Relaxed point defects in BaPt2In2 (I4/mmm)

Each is one defect in a periodic cell, named by the atoms that it adds and removes. Nearby atoms may have rearranged, and its site needn't be the most stable one. Unless it was free, the lattice is the bulk crystal's, which may come from another functional.

One In vacancy (Ba10In19Pt20), relaxed in r2SCAN:
49
Lattice="-4.5599 -9.1198 0 -9.1198 4.5599 0 4.5599 -4.5599 -11.6753" pbc="T T T"
Ba -4.561 -9.117 -11.673
Ba -4.569 -4.553 -11.664
Ba 0.001 -4.569 -11.666
Ba -0.002 -13.593 -11.611
Ba 0.004 -9.208 -11.619
Pt -2.428 -11.404 -10.391
Pt -6.694 -6.837 -10.405
Pt -2.277 -6.86 -10.312
Pt 2.281 -6.838 -10.321
Pt -2.284 -2.253 -10.299
In -2.198 -9.2 -8.759
In -6.921 -9.032 -8.756
In 0.018 -6.814 -8.781
In -6.929 -4.638 -8.755
In -2.28 -4.564 -8.756
In 2.36 -4.488 -8.755
In -4.578 -2.3 -8.78
In -4.541 -6.849 -8.739
In -0.022 -2.269 -8.734
Pt -4.556 -9.118 -7.216
Pt -4.588 -4.561 -7.212
Pt 0.021 -4.556 -7.199
Pt -9.124 -4.405 -7.111
Pt -4.557 -0.152 -7.111
Ba -11.316 -6.849 -5.902
Ba -6.931 -6.838 -5.898
Ba -2.278 -6.845 -5.85
Ba -2.278 -2.276 -5.853
Ba -6.84 -2.275 -5.842
Pt -4.562 -9.13 -4.513
Pt -4.568 -4.552 -4.505
Pt 0.011 -4.549 -4.488
Pt -9.127 -4.578 -4.435
Pt -4.557 0 -4.431
In -4.574 -6.842 -2.967
In -9.135 -6.849 -2.898
In -11.424 -4.575 -2.922
In -6.828 -4.555 -2.924
In -2.283 -4.544 -2.936
In -9.119 -2.263 -2.919
In -4.556 -2.305 -2.889
In 0.011 -2.271 -2.921
In -6.849 0.007 -2.905
In -2.258 -0.011 -2.921
Pt -6.82 -6.842 -1.387
Pt -11.431 -2.277 -1.407
Pt -2.267 -2.28 -1.351
Pt -6.844 -2.288 -1.349
Pt -6.851 2.289 -1.329
